Relaxed structures: Aea2 Si2CN4(100) on Pm-3m Ca3SnO(110)

2 cells of Si2CN4(100) on 2 of Ca3SnO(110), with [001] along [001]; the film is strained by −0.5% and −2.4% in the plane and +2.2% along its normal. The learned potential PET-MAD placed the film on the substrate, for up to three pairs of terminations. DFT then relaxed up to 6 Å on each side of the interface, with the rest of the substrate held and the rest of the film rigid, and the same atoms of each slab alone.

The strained slab of Aea2 Si2CN4(100) alone (14 C, 56 N and 28 Si atoms), relaxed in r2SCAN+rVV10:
98
Lattice="4.8088 0 0 0 13.6012 0 0 0 30.72" pbc="T T F"
N 3.179 0.7 6.563
N 0.774 7.501 6.563
N 3.267 5.788 6.734
N 0.863 12.589 6.738
N 3.729 3.422 6.764
C 3.537 4.598 6.766
N 1.325 10.222 6.764
C 1.133 11.398 6.769
Si 1.652 0.425 6.957
Si 4.056 7.225 6.956
Si 3.874 1.881 7.498
Si 1.47 8.681 7.497
N 0.748 1.595 7.787
N 3.152 8.395 7.787
N 3.179 1.995 9.115
N 0.775 8.795 9.114
Si 1.497 2.32 9.188
N 1.166 3.982 9.194
Si 3.901 9.121 9.187
N 3.57 10.782 9.193
C 1.259 5.106 9.632
C 3.663 11.907 9.632
N 1.296 6.235 10.043
N 3.7 13.035 10.043
Si 3.917 1.09 10.376
Si 1.513 7.89 10.376
N 0.767 1.511 10.525
N 3.171 8.312 10.524
N 3.18 1.439 11.896
N 0.776 8.239 11.896
Si 1.514 1.076 12.008
Si 3.919 7.877 12.008
N 3.647 6.249 12.28
N 1.242 13.05 12.28
C 3.672 5.103 12.598
C 1.268 11.904 12.598
N 3.631 3.955 12.913
N 1.226 10.755 12.913
Si 3.916 2.325 13.17
Si 1.511 9.126 13.17
N 0.773 1.968 13.276
N 3.178 8.768 13.276
N 3.179 1.957 14.684
N 0.775 8.757 14.684
Si 1.514 2.325 14.79
Si 3.919 9.126 14.79
N 1.226 3.953 15.053
N 3.63 10.754 15.053
C 1.26 5.1 15.367
C 3.664 11.9 15.367
N 1.236 6.245 15.693
N 3.64 13.046 15.693
Si 3.922 1.072 15.953
Si 1.517 7.872 15.953
N 0.78 1.433 16.06
N 3.185 8.234 16.06
N 3.18 1.439 17.465
N 0.776 8.239 17.465
Si 1.514 1.076 17.576
Si 3.919 7.877 17.576
N 3.647 6.249 17.848
N 1.242 13.05 17.848
C 3.672 5.103 18.166
C 1.268 11.904 18.166
N 3.631 3.955 18.481
N 1.226 10.755 18.481
Si 3.916 2.325 18.738
Si 1.511 9.126 18.738
N 0.773 1.968 18.844
N 3.178 8.768 18.844
N 3.163 1.879 20.215
N 0.759 8.68 20.215
Si 1.508 2.308 20.367
Si 3.913 9.108 20.367
N 1.289 3.962 20.7
N 3.693 10.763 20.7
C 1.26 5.088 21.112
C 3.665 11.889 21.112
N 1.173 6.213 21.542
N 3.577 13.014 21.542
Si 3.895 1.075 21.556
N 0.768 1.403 21.628
Si 1.49 7.875 21.556
N 3.173 8.203 21.628
N 3.144 1.797 22.956
N 0.74 8.598 22.956
Si 1.464 1.532 23.249
Si 3.868 8.332 23.249
Si 4.057 2.993 23.733
Si 1.653 9.794 23.733
N 3.243 4.434 23.866
C 3.538 5.619 23.917
N 0.839 11.235 23.866
C 1.133 12.42 23.917
N 3.725 6.79 23.983
N 1.32 13.59 23.983
N 0.769 2.734 24.158
N 3.174 9.534 24.158
